Relaxed surfaces of Sr4PbAs4 (P-43n)

Miller indices refer to the conventional cell with roughly a = 13.1 Å. A slab's termination, or an adsorbate's site, needn't be the most stable one. Unless it was free, the lattice is the bulk crystal's, which may come from another functional.

A (100) slab (32 As, 8 Pb and 32 Sr atoms), relaxed in r2SCAN+rVV10 with the first 34 atoms held:
72
Lattice="13.0998 0 0 0 13.0998 0 0 0 27.1241" pbc="T T F"
As 11.56 1.54 11.139
As 8.37 4.894 11.115
As 4.729 8.206 11.115
As 1.54 11.56 11.139
As 1.82 5.035 11.255
As 11.279 8.065 11.255
As 5.035 1.656 11.42
Sr 11.827 4.654 11.352
Sr 1.273 8.446 11.352
As 8.065 11.444 11.42
Sr 1.899 1.899 11.499
Sr 5.277 4.797 11.495
Sr 7.823 8.303 11.495
Sr 11.2 11.2 11.499
Pb 6.55 0 12.874
Sr 8.449 4.651 14.25
Sr 4.651 8.449 14.25
Sr 11.347 1.273 14.253
As 8.206 1.515 14.329
As 4.894 11.585 14.329
Sr 1.753 11.827 14.253
Sr 1.896 5.277 14.396
Sr 11.204 7.823 14.396
As 11.585 4.729 14.493
As 1.515 8.37 14.493
As 1.656 1.82 14.634
As 5.01 5.01 14.609
As 8.09 8.09 14.609
As 11.444 11.279 14.634
Sr 4.797 1.896 14.877
Sr 8.303 11.204 14.877
Pb 0 3.275 16.149
Pb 6.55 6.55 16.149
Pb 0 9.825 16.149
As 8 1.631 7.841
Sr 11.052 1.854 7.807
Sr 7.807 4.686 7.83
Sr 5.293 8.414 7.83
Sr 2.048 11.246 7.807
As 5.1 11.469 7.841
As 11.296 5.037 7.945
As 1.804 8.063 7.945
As 1.57 1.506 8.017
Sr 1.307 4.614 7.977
Sr 11.792 8.486 7.977
As 11.53 11.593 8.017
As 4.697 4.864 8.066
As 8.403 8.235 8.066
Sr 4.882 1.508 8.247
Sr 8.218 11.592 8.247
Pb 0 0 9.569
Pb 9.811 6.547 9.585
Pb 3.289 6.553 9.585
Sr 8.441 1.763 10.883
Sr 4.658 11.337 10.883
Sr 8.265 1.846 17.341
Sr 4.835 11.254 17.341
As 11.472 1.833 17.717
As 8.058 5.015 17.742
As 5.042 8.084 17.742
As 1.628 11.267 17.717
As 1.539 4.719 17.807
Sr 11.184 5.277 17.771
Sr 1.915 7.822 17.771
As 11.561 8.381 17.807
Sr 1.83 1.265 17.927
Sr 11.27 11.834 17.927
Sr 4.714 4.545 17.964
Sr 8.385 8.555 17.964
As 5.029 1.381 18.081
As 8.071 11.719 18.081
Pb 6.55 0 19.898

A (110) slab (64 As, 16 Pb and 64 Sr atoms), relaxed in r2SCAN+rVV10 with the first 90 atoms held:
144
Lattice="13.0998 0 0 0 18.5259 0 0 0 33.9259" pbc="T T F"
Sr 11.204 2.139 11.992
Sr 4.654 7.124 11.992
As 8.065 11.721 12.215
As 1.515 16.068 12.215
Pb 6.55 0 12.331
As 8.09 2.178 12.331
Sr 4.651 2.686 12.331
Sr 11.2 6.577 12.331
As 1.54 7.085 12.331
Pb 0 9.263 12.331
As 1.54 11.441 12.331
Sr 11.2 11.949 12.331
Sr 4.651 15.84 12.331
As 8.09 16.348 12.331
As 1.515 2.458 12.448
As 8.065 6.805 12.448
Sr 4.654 11.402 12.671
Sr 11.204 16.386 12.671
Sr 1.273 13.793 14.383
Sr 7.823 13.996 14.383
As 5.01 0 14.509
As 11.56 9.263 14.509
Sr 8.446 9.603 14.471
Sr 1.896 18.186 14.471
Pb 0 2.316 14.647
As 11.444 4.416 14.604
As 4.894 4.847 14.604
Pb 6.55 6.947 14.647
Sr 8.303 4.191 14.722
Sr 1.753 5.072 14.722
As 4.729 13.795 14.721
As 11.279 13.994 14.721
As 11.585 0.116 14.789
As 5.035 9.146 14.789
Sr 8.449 0 15.017
Sr 1.899 9.263 15.017
Sr 4.797 2.391 16.522
Sr 11.347 6.872 16.522
As 1.656 2.273 16.747
As 8.206 6.99 16.747
Sr 11.827 11.314 16.862
As 8.37 11.652 16.864
As 1.82 16.137 16.864
Sr 5.277 16.475 16.862
Pb 3.275 13.894 16.963
Pb 9.825 13.894 16.963
Sr 5.277 11.314 17.064
As 1.82 11.652 17.062
As 8.37 16.137 17.062
Sr 11.827 16.475 17.064
As 8.206 2.273 17.179
As 1.656 6.99 17.179
Sr 11.347 2.391 17.404
Sr 4.797 6.872 17.404
Sr 1.899 0 18.908
Sr 8.449 9.263 18.908
As 5.035 0.116 19.136
As 11.585 9.146 19.136
Sr 1.753 4.191 19.204
Sr 8.303 5.072 19.204
As 11.279 13.795 19.205
As 4.729 13.994 19.205
Pb 6.55 2.316 19.279
As 4.894 4.416 19.322
As 11.444 4.847 19.322
Pb 0 6.947 19.279
As 11.56 0 19.416
As 5.01 9.263 19.416
Sr 1.896 9.603 19.455
Sr 7.823 13.793 19.543
Sr 1.273 13.996 19.543
Sr 8.446 18.186 19.455
Sr 11.204 11.402 21.255
Sr 4.654 16.386 21.255
As 8.065 2.458 21.478
As 1.515 6.805 21.478
Pb 0 0 21.594
As 1.54 2.178 21.594
Sr 11.2 2.686 21.594
Sr 4.651 6.577 21.594
As 8.09 7.085 21.594
Pb 6.55 9.263 21.594
As 8.09 11.441 21.594
Sr 4.651 11.949 21.594
Sr 11.2 15.84 21.594
As 1.54 16.348 21.594
As 1.515 11.721 21.711
As 8.065 16.068 21.711
Sr 4.654 2.139 21.934
Sr 11.204 7.124 21.934
As 8.026 4.798 7.365
As 8.014 11.643 7.821
As 1.515 15.971 7.803
Sr 5.775 2.626 7.949
Sr 10.393 6.615 8.111
Pb 9.766 2.944 8.166
Sr 10.887 11.731 8.262
Sr 4.384 16.073 8.252
As 3.02 3.065 8.829
Pb 5.732 11.547 9.004
Pb 12.595 16.246 9.379
As 11.579 9.138 9.816
As 5.266 0.04 9.868
As 11.646 0.055 9.874
As 4.529 4.625 9.932
As 4.958 9.244 9.9
Sr 1.946 9.277 9.892
Sr 8.636 18.409 9.909
As 11.085 4.523 10.036
As 4.749 13.73 10.113
As 11.264 14.051 10.126
Sr 1.818 0.166 10.221
Sr 1.574 13.799 10.231
Sr 8.051 13.928 10.233
Sr 1.118 4.678 10.404
Sr 8.165 9.393 10.373
Sr 7.713 4.628 10.488
Sr 1.163 4.628 23.437
Sr 7.668 4.678 23.521
Sr 1.616 9.393 23.553
Sr 8.368 0.166 23.705
Sr 8.124 13.799 23.695
Sr 1.501 13.928 23.693
As 11.299 13.73 23.813
As 4.714 14.051 23.8
As 4.535 4.523 23.889
As 11.079 4.625 23.993
As 11.508 9.244 24.026
Sr 8.496 9.277 24.033
Sr 2.086 18.409 24.017
As 11.816 0.04 24.058
As 5.096 0.055 24.052
As 5.029 9.138 24.11
Pb 6.045 16.246 24.547
Pb 12.282 11.547 24.922
As 9.57 3.065 25.097
Sr 4.337 11.731 25.664
Sr 10.933 16.073 25.674
Pb 3.216 2.944 25.759
Sr 3.843 6.615 25.815
Sr 12.325 2.626 25.977
As 1.464 11.643 26.105
As 8.065 15.971 26.123
As 1.476 4.798 26.561

A (100) slab (32 As, 8 Pb and 32 Sr atoms), relaxed in r2SCAN+rVV10 with the first 20 atoms held:
72
Lattice="13.0998 0 0 0 13.0998 0 0 0 28.4998" pbc="T T F"
Pb 6.55 0 12.248
Sr 11.347 1.273 13.626
Sr 8.449 4.651 13.623
Sr 4.651 8.449 13.623
Sr 1.753 11.827 13.626
As 8.206 1.515 13.702
As 4.894 11.585 13.702
Sr 1.896 5.277 13.77
Sr 11.204 7.823 13.77
As 11.585 4.729 13.867
As 1.515 8.37 13.867
As 1.656 1.82 14.007
As 5.01 5.01 13.983
As 8.09 8.09 13.983
As 11.444 11.279 14.007
Sr 4.797 1.896 14.25
Sr 8.303 11.204 14.25
Pb 0 3.275 15.523
Pb 6.55 6.55 15.523
Pb 0 9.825 15.523
Sr 3.385 3.074 8.39
Pb 0.205 0.159 8.538
Pb 3.454 6.531 8.607
Pb 9.868 6.611 8.651
Sr 8.601 1.794 10.339
Sr 4.557 11.271 10.332
As 11.709 1.449 10.428
As 1.988 4.878 10.426
As 8.538 4.995 10.421
As 1.432 11.61 10.399
As 11.214 8.03 10.547
As 4.676 8.091 10.505
As 4.966 1.681 10.62
As 8.031 11.567 10.62
Sr 1.317 8.393 10.736
Sr 11.867 4.633 10.808
Sr 7.855 8.377 10.943
Sr 11.302 11.281 10.887
Sr 5.416 4.924 10.999
Sr 1.74 1.716 11.138
Sr 8.126 1.675 16.919
As 11.357 1.792 16.917
As 1.807 11.235 16.892
Sr 5.086 11.396 17.018
As 1.637 4.681 17.086
As 7.983 4.923 17.067
As 4.775 1.416 17.211
Sr 4.715 4.427 17.192
Sr 11.14 5.232 17.203
Sr 1.899 7.806 17.199
As 11.643 8.311 17.165
As 5.039 8.116 17.3
As 8.214 11.672 17.25
Sr 11.282 11.824 17.311
Sr 1.674 1.176 17.362
Sr 8.461 8.62 17.448
As 4.187 6.614 19.227
Pb 5.735 0.952 19.62
Sr 1.916 10.955 19.981
Sr 10.995 2.126 20.065
Sr 1.201 5.024 20.073
As 0.395 0.456 20.211
Sr 8.326 5.423 20.185
As 7.971 2.079 20.261
As 11.364 5.152 20.27
Sr 11.51 8.252 20.297
Sr 8.381 11.678 20.303
As 2.444 7.873 20.375
As 4.943 11.71 20.363
As 8.509 8.535 20.526
As 11.856 11.875 20.466
Sr 5.564 8.833 20.698

A (210) slab (64 As, 16 Pb and 64 Sr atoms), relaxed in r2SCAN+rVV10 with the first 55 atoms held:
144
Lattice="13.0998 0 0 0 29.2919 0 0 0 26.779" pbc="T T F"
As 11.585 13.979 11.196
Sr 8.449 13.797 11.375
Pb 0 1.465 11.756
Pb 3.275 8.788 11.756
Pb 9.825 8.788 11.756
Pb 0 16.111 11.756
Pb 0 23.434 11.756
Sr 8.449 3.779 12.137
As 11.585 3.596 12.317
As 1.82 10.946 12.371
Sr 8.303 17.865 12.42
As 11.444 18.116 12.379
As 1.54 25.5 12.445
As 8.065 25.802 12.423
Sr 5.277 11.267 12.476
As 4.894 18.526 12.516
As 5.01 3.618 12.619
As 8.37 10.883 12.559
Sr 11.2 25.982 12.605
Sr 11.827 11.203 12.668
Sr 1.753 18.702 12.699
Sr 1.896 3.928 12.763
Sr 4.654 25.356 12.755
Pb 6.55 20.504 13.221
Sr 4.797 15.589 13.558
As 1.656 15.406 13.735
Sr 4.651 0.381 13.836
As 1.515 0.634 13.797
As 11.56 22.745 13.822
As 11.279 7.984 13.852
As 4.729 8.173 13.915
Sr 8.446 23.079 13.893
As 8.09 0.863 13.996
As 8.206 15.269 14.144
As 5.035 22.546 14.051
Sr 7.823 7.876 14.172
Sr 1.273 8.068 14.236
Sr 11.204 0.792 14.331
Sr 1.899 22.584 14.304
Sr 11.347 15.31 14.395
Pb 6.55 2.929 14.685
Sr 11.204 5.066 15.04
Sr 11.347 19.84 14.976
Sr 1.899 12.566 15.066
Sr 1.273 27.083 15.135
As 8.206 19.881 15.226
Sr 7.823 27.275 15.199
As 5.035 12.605 15.319
As 8.09 4.995 15.374
Sr 4.651 5.477 15.535
Sr 8.446 12.071 15.477
As 11.56 12.405 15.548
As 4.729 26.978 15.456
As 11.279 27.166 15.519
As 1.515 5.224 15.573
As 1.497 26.93 7.915
Sr 4.523 27.022 7.884
As 12.036 5.165 8.023
Sr 9.142 5.595 8.086
As 1.437 12.116 8.097
As 8.31 12.441 8.241
As 10.978 19.604 8.159
Sr 4.482 11.986 8.327
As 4.451 19.597 8.293
As 8.183 27.113 8.272
Pb 6.754 14.579 8.409
Sr 7.768 19.415 8.422
Sr 1.771 4.836 8.515
Sr 11.484 12.337 8.526
Sr 1.2 19.598 8.451
Sr 11.555 26.878 8.47
As 6.506 4.301 8.78
Sr 11.461 2.453 9.135
As 8.061 2.589 9.214
Sr 1.216 9.387 9.289
Sr 11.102 16.815 9.266
Sr 1.925 24.302 9.284
Sr 7.802 9.751 9.521
As 5.122 24.322 9.453
As 4.745 9.195 9.562
As 11.185 9.449 9.58
As 8.023 16.607 9.637
As 1.503 16.824 9.695
Sr 8.456 23.877 9.716
As 11.55 24.07 9.695
As 1.713 2.084 9.759
Sr 4.692 16.974 9.797
Sr 4.866 1.992 10.045
Pb 6.597 26.415 10.281
Sr 1.912 13.679 10.688
Sr 4.705 21.482 10.687
Sr 1.734 28.167 10.706
As 5.113 13.926 10.75
Sr 11.874 6.364 10.862
As 8.346 6.689 10.874
Sr 11.219 20.9 10.883
As 4.887 28.382 10.921
As 11.413 28.83 10.912
As 1.884 6.598 11.039
As 1.57 21.392 10.99
Sr 8.308 29.053 11.008
Sr 5.278 6.324 11.064
As 8.088 21.064 11.074
Sr 4.706 19.595 15.841
As 1.487 19.744 15.76
Pb 6.576 14.645 16.137
Sr 4.752 9.768 16.445
Sr 1.809 2.193 16.47
Sr 1.572 16.693 16.533
Sr 11.67 24.148 16.543
Sr 11.21 9.374 16.614
As 8.318 24.424 16.647
As 1.605 9.84 16.683
Sr 5.162 24.122 16.719
As 5.054 2.438 16.809
As 4.845 16.621 16.76
As 11.398 17.138 16.824
As 1.703 24.372 16.799
As 11.602 2.391 16.883
Sr 8.287 17.248 16.857
As 8.01 9.37 16.989
Sr 8.532 2.116 17.088
As 11.417 6.644 17.944
As 11.271 21.359 17.886
Sr 8.119 21.622 17.859
As 1.821 28.728 17.906
Sr 5.138 28.908 17.891
Sr 8.248 6.473 17.989
Pb 0.113 11.679 17.986
Pb 3.056 26.346 18.046
Pb 12.932 4.422 18.103
Sr 1.704 7.166 18.111
As 1.395 14.02 18.076
Sr 11.165 14.331 18.079
Pb 12.744 19.143 18.087
Pb 9.647 26.319 18.052
Sr 11.799 28.89 18.085
As 5.012 21.481 18.235
Sr 1.935 21.68 18.205
As 8.294 28.618 18.16
As 7.928 14.115 18.323
As 5.016 7.273 18.352
Sr 4.43 13.96 18.359
Pb 6.57 9.25 19.352

A (210) slab (64 As, 16 Pb and 64 Sr atoms), relaxed in r2SCAN+rVV10 with the first 55 atoms held:
144
Lattice="13.0998 0 0 0 29.2919 0 0 0 26.779" pbc="T T F"
As 11.585 13.979 11.196
Sr 8.449 13.797 11.375
Pb 0 1.465 11.756
Pb 3.275 8.788 11.756
Pb 9.825 8.788 11.756
Pb 0 16.111 11.756
Pb 0 23.434 11.756
Sr 8.449 3.779 12.137
As 11.585 3.596 12.317
As 1.82 10.946 12.371
Sr 8.303 17.865 12.42
As 11.444 18.116 12.379
As 1.54 25.5 12.445
As 8.065 25.802 12.423
Sr 5.277 11.267 12.476
As 4.894 18.526 12.516
As 5.01 3.618 12.619
As 8.37 10.883 12.559
Sr 11.2 25.982 12.605
Sr 11.827 11.203 12.668
Sr 1.753 18.702 12.699
Sr 1.896 3.928 12.763
Sr 4.654 25.356 12.755
Pb 6.55 20.504 13.221
Sr 4.797 15.589 13.558
As 1.656 15.406 13.735
Sr 4.651 0.381 13.836
As 1.515 0.634 13.797
As 11.56 22.745 13.822
As 11.279 7.984 13.852
As 4.729 8.173 13.915
Sr 8.446 23.079 13.893
As 8.09 0.863 13.996
As 8.206 15.269 14.144
As 5.035 22.546 14.051
Sr 7.823 7.876 14.172
Sr 1.273 8.068 14.236
Sr 11.204 0.792 14.331
Sr 1.899 22.584 14.304
Sr 11.347 15.31 14.395
Pb 6.55 2.929 14.685
Sr 11.204 5.066 15.04
Sr 11.347 19.84 14.976
Sr 1.899 12.566 15.066
Sr 1.273 27.083 15.135
As 8.206 19.881 15.226
Sr 7.823 27.275 15.199
As 5.035 12.605 15.319
As 8.09 4.995 15.374
Sr 4.651 5.477 15.535
Sr 8.446 12.071 15.477
As 11.56 12.405 15.548
As 4.729 26.978 15.456
As 11.279 27.166 15.519
As 1.515 5.224 15.573
As 1.507 26.941 7.916
Sr 4.536 27.027 7.884
As 12.003 5.155 8.024
Sr 9.093 5.592 8.123
As 1.437 12.14 8.076
As 10.976 19.626 8.138
Sr 4.499 12.01 8.326
As 8.285 12.452 8.266
As 4.455 19.613 8.281
As 8.203 27.094 8.285
Pb 6.738 14.61 8.379
Sr 7.758 19.421 8.425
Sr 1.209 19.597 8.447
Sr 1.754 4.831 8.505
Sr 11.465 12.332 8.529
Sr 11.555 26.876 8.474
As 6.43 4.275 8.688
Sr 11.42 2.452 9.152
As 8.031 2.616 9.22
Sr 1.219 9.426 9.308
Sr 11.101 16.835 9.276
Sr 1.924 24.303 9.288
As 5.117 24.323 9.445
Sr 7.8 9.758 9.523
As 4.741 9.212 9.56
As 11.185 9.428 9.567
As 8.024 16.615 9.643
As 1.697 2.082 9.749
As 1.485 16.812 9.677
Sr 8.461 23.877 9.705
As 11.558 24.058 9.681
Sr 4.682 16.985 9.793
Sr 4.851 1.993 10.039
Pb 6.6 26.409 10.283
Sr 1.913 13.677 10.686
Sr 4.705 21.486 10.686
Sr 1.738 28.169 10.712
As 5.112 13.937 10.754
Sr 11.874 6.371 10.864
As 8.344 6.702 10.914
Sr 11.219 20.897 10.88
As 4.892 28.383 10.913
As 11.409 28.83 10.913
Sr 5.283 6.316 11.024
As 1.885 6.599 11.027
As 1.568 21.391 10.987
Sr 8.298 29.069 10.99
As 8.089 21.072 11.076
Sr 4.708 19.601 15.85
As 1.491 19.744 15.76
Pb 6.575 14.643 16.137
Sr 4.746 9.769 16.444
Sr 1.814 2.186 16.471
Sr 1.573 16.692 16.534
Sr 11.674 24.142 16.544
Sr 11.218 9.374 16.611
As 1.609 9.839 16.691
Sr 5.164 24.111 16.719
As 8.318 24.42 16.655
As 5.054 2.435 16.809
As 4.854 16.626 16.767
As 11.392 17.137 16.831
Sr 8.285 17.249 16.85
As 1.702 24.367 16.804
As 11.604 2.389 16.884
As 8.012 9.371 16.999
Sr 8.533 2.108 17.086
As 11.421 6.64 17.947
As 11.283 21.354 17.896
Sr 8.134 21.619 17.864
As 1.83 28.724 17.915
Sr 5.139 28.905 17.892
Sr 8.253 6.468 17.99
Pb 0.105 11.673 17.999
Pb 3.065 26.337 18.05
Pb 9.648 26.319 18.048
Pb 12.936 4.418 18.103
Sr 1.708 7.168 18.107
As 1.38 14.024 18.08
Sr 11.164 14.331 18.079
Pb 12.75 19.132 18.099
Sr 11.809 28.885 18.081
Sr 1.935 21.678 18.209
As 8.291 28.613 18.175
As 7.914 14.101 18.331
As 5.024 21.473 18.26
As 5.029 7.274 18.354
Sr 4.416 13.958 18.352
Pb 6.576 9.257 19.357

A (111) slab (64 As, 16 Pb and 64 Sr atoms), relaxed in r2SCAN+rVV10 with the first 57 atoms held:
144
Lattice="18.5259 0 0 9.2629 16.0439 0 0 0 30.3698" pbc="T T F"
Sr 0 0 11.93
Pb 9.263 5.348 12.422
As 20.984 6.652 13.201
As 13.795 10.589 13.201
As 20.799 14.846 13.201
As 4.532 2.482 13.321
As 14.11 2.684 13.321
As 9.263 2.833 13.311
As 7.085 6.605 13.311
As 11.441 6.605 13.311
As 9.146 10.878 13.321
As 16.068 6.518 13.391
As 23.373 10.656 13.391
As 16.137 14.914 13.391
As 18.526 10.696 13.536
As 18.409 2.692 13.554
As 25.516 14.597 13.554
As 11.652 14.799 13.554
Pb 4.631 0 14.312
Pb 16.21 4.011 14.312
Pb 6.947 12.033 14.312
Sr 11.654 1.497 14.831
Sr 4.733 5.203 14.831
Sr 11.402 9.344 14.831
Sr 15.84 9.145 15.107
Sr 21.212 9.145 15.107
Sr 18.526 13.797 15.107
Sr 18.865 5.661 15.263
Sr 13.996 12.919 15.263
Sr 22.716 13.507 15.263
Sr 7.212 1.693 15.386
Sr 13.454 5.399 15.386
Sr 7.124 8.952 15.386
Sr 16.135 0.988 15.551
Sr 2.051 1.576 15.551
Sr 9.603 13.479 15.551
Sr 9.263 5.348 15.711
Pb 18.526 10.696 16.203
As 16.253 4.15 16.983
As 25.331 12 16.983
As 13.994 15.937 16.983
As 9.379 0.182 17.103
As 4.731 7.83 17.103
As 13.679 8.032 17.103
As 18.526 8.181 17.092
As 16.348 11.953 17.092
As 20.704 11.953 17.092
As 20.915 4.218 17.173
As 11.721 11.866 17.173
As 22.942 16.004 17.173
As 0 0 17.317
As 11.536 3.901 17.335
As 6.874 4.103 17.335
As 9.379 8.04 17.335
Pb 11.579 1.337 18.094
Pb 4.631 5.348 18.094
Pb 11.579 9.359 18.094
Sr 14.13 2.172 8.283
Sr 9.161 2.624 8.343
Sr 4.079 2.721 8.283
Sr 11.673 6.622 8.343
Sr 16.316 6.701 8.323
Sr 6.954 6.798 8.343
Sr 23.09 10.78 8.323
Sr 9.58 11.151 8.283
Sr 16.171 14.607 8.323
Pb 0 0 8.381
Sr 18.526 10.696 8.668
As 6.655 1.372 9.289
As 14.01 5.077 9.289
As 7.124 9.594 9.289
As 11.523 1.284 9.592
As 9.263 5.348 9.625
As 4.614 5.423 9.592
As 18.687 5.456 9.579
As 11.652 9.337 9.592
As 13.907 13.176 9.579
As 22.983 13.456 9.579
As 16.38 1.074 9.786
As 2.003 1.321 9.786
As 9.406 13.649 9.786
As 16.219 9.248 9.853
As 20.933 9.422 9.853
As 18.426 13.418 9.853
Pb 20.878 6.746 10.18
Pb 13.929 10.634 10.18
Pb 20.77 14.708 10.18
Sr 16.494 3.828 11.091
Sr 25.489 12.37 11.091
Sr 13.594 15.889 11.091
Sr 6.559 3.727 11.434
Sr 12.019 3.817 11.434
Sr 9.211 8.5 11.434
Sr 8.928 0.247 11.597
Sr 13.848 7.609 11.597
Sr 5.013 8.188 11.597
Sr 20.612 3.749 11.71
Sr 11.467 12.363 11.71
Sr 23.499 15.975 11.71
Sr 18.345 8.013 11.934
Sr 20.94 11.881 11.934
Sr 16.293 12.194 11.934
Sr 16.029 6.716 18.74
Sr 23.221 10.523 18.74
Sr 16.328 14.848 18.74
Sr 18.493 2.761 18.773
Sr 25.414 14.635 18.773
Sr 11.671 14.692 18.773
Sr 4.523 2.198 19.027
Sr 14.361 2.818 19.027
Sr 8.905 11.028 19.027
Sr 20.518 7.016 19.092
Sr 14.343 10.81 19.092
Sr 20.716 14.261 19.092
Sr 8.924 2.753 19.292
Sr 11.68 6.352 19.292
Sr 7.185 6.939 19.292
Sr 18.526 10.696 19.575
As 18.286 5.432 20.444
As 23.205 13.121 20.444
As 14.087 13.536 20.444
As 11.567 1.126 20.791
As 4.455 5.463 20.791
As 11.767 9.454 20.791
Pb 0 0 20.898
As 6.829 1.188 20.86
As 2.245 1.336 20.91
As 16.246 1.276 20.91
As 14.083 5.32 20.86
As 6.877 9.536 20.86
As 9.297 13.432 20.91
As 17.913 7.764 21.141
As 21.371 11.631 21.141
As 16.293 12.692 21.141
As 9.263 5.348 21.259
Sr 20.521 4.116 21.992
Sr 11.83 12.258 21.992
Sr 23.226 15.713 21.992
Sr 6.725 3.92 22.121
Sr 11.768 3.864 22.121
Sr 9.296 8.26 22.121
Pb 16.304 5.698 22.433
Pb 23.965 11.271 22.433
Pb 15.309 15.119 22.433

A (100) slab with As2Pb4Sr4 beyond the crystal's formula (46 As, 15 Pb and 48 Sr atoms), relaxed in r2SCAN+rVV10:
109
Lattice="13.0998 0 0 0 13.0998 0 0 0 35.0496" pbc="T T F"
Pb 6.637 6.494 7.312
Pb 0.108 3.331 7.393
Pb 0.025 9.838 7.379
Sr 8.681 1.9 9.097
Sr 4.799 10.793 9.112
As 7.99 5.007 9.154
As 5.113 7.822 9.223
As 1.621 11.191 9.181
As 11.667 1.893 9.254
As 11.657 8.467 9.282
As 1.622 4.541 9.351
As 8.041 11.692 9.38
Sr 11.237 5.288 9.522
Sr 1.86 7.744 9.553
Sr 8.452 8.467 9.668
Sr 11.321 11.787 9.675
Sr 1.53 1.252 9.781
Sr 4.726 4.827 9.81
Pb 6.193 0.299 10.552
As 7.945 1.676 12.288
Sr 7.873 4.808 12.345
As 5.029 11.526 12.304
Sr 11.144 1.904 12.397
Sr 5.273 8.325 12.411
Sr 1.923 11.173 12.353
Sr 1.269 4.622 12.514
Sr 11.791 8.486 12.482
As 11.272 5.044 12.6
As 1.808 8.033 12.611
Sr 8.248 11.538 12.737
As 11.48 11.606 12.729
As 1.632 1.543 12.801
As 8.366 8.281 12.752
As 4.794 4.807 12.855
Sr 4.762 1.665 13.188
Pb 0.005 13.092 14.245
Pb 3.27 6.51 14.265
Pb 9.815 6.581 14.261
Sr 8.417 1.763 15.437
Sr 4.665 11.345 15.483
As 4.744 8.2 15.739
As 11.544 1.549 15.769
As 8.393 4.893 15.797
As 1.539 11.542 15.767
As 1.797 5.034 15.929
As 11.278 8.09 15.907
As 8.017 11.502 15.919
Sr 11.801 4.663 16.013
Sr 1.259 8.435 15.991
Sr 7.838 8.362 16.143
Sr 11.133 11.216 16.097
As 5.038 1.694 16.187
Sr 1.889 1.91 16.171
Sr 5.308 4.827 16.188
Pb 6.604 13.091 17.525
Sr 11.305 1.277 18.903
Sr 4.644 8.424 18.875
As 4.884 11.551 18.868
Sr 1.737 11.842 18.862
Sr 8.437 4.567 18.959
Sr 11.206 7.808 19.036
As 8.177 1.432 19.126
As 11.562 4.724 19.143
Sr 1.88 5.25 19.058
As 1.519 8.342 19.119
As 1.647 1.83 19.295
As 5.002 4.997 19.303
As 8.107 8.091 19.257
As 11.439 11.283 19.272
Sr 4.8 1.859 19.573
Sr 8.314 11.203 19.608
Pb 13.055 3.266 20.807
Pb 6.566 6.566 20.805
Pb 0.025 9.816 20.765
Sr 4.88 11.31 21.866
As 1.73 11.338 22.188
Sr 8.112 1.696 22.311
As 11.358 1.814 22.305
As 8.049 4.934 22.316
As 5.013 8.186 22.255
As 11.611 8.364 22.436
As 1.503 4.73 22.453
Sr 1.929 7.831 22.532
Sr 4.648 4.594 22.646
Sr 11.163 5.252 22.573
Sr 11.334 11.821 22.64
Sr 1.751 1.32 22.697
Sr 8.477 8.471 22.708
As 4.88 1.391 22.754
As 8.131 11.575 22.754
Pb 6.252 12.742 24.499
Sr 1.724 11.277 25.235
Sr 5.299 8.081 25.273
Sr 11.182 1.903 25.385
Sr 7.863 4.773 25.374
Sr 1.265 4.687 25.527
Sr 11.908 8.411 25.497
As 7.958 1.492 25.67
As 2.011 8.175 25.697
As 4.659 5.118 25.794
As 11.185 5.109 25.77
As 11.83 11.663 25.829
As 1.546 1.439 25.892
Sr 4.652 2.133 25.948
As 8.461 8.171 25.874
Sr 8.858 11.351 25.943
Pb 0.06 0.088 27.736
Pb 9.815 6.575 27.675
Pb 3.218 6.658 27.655
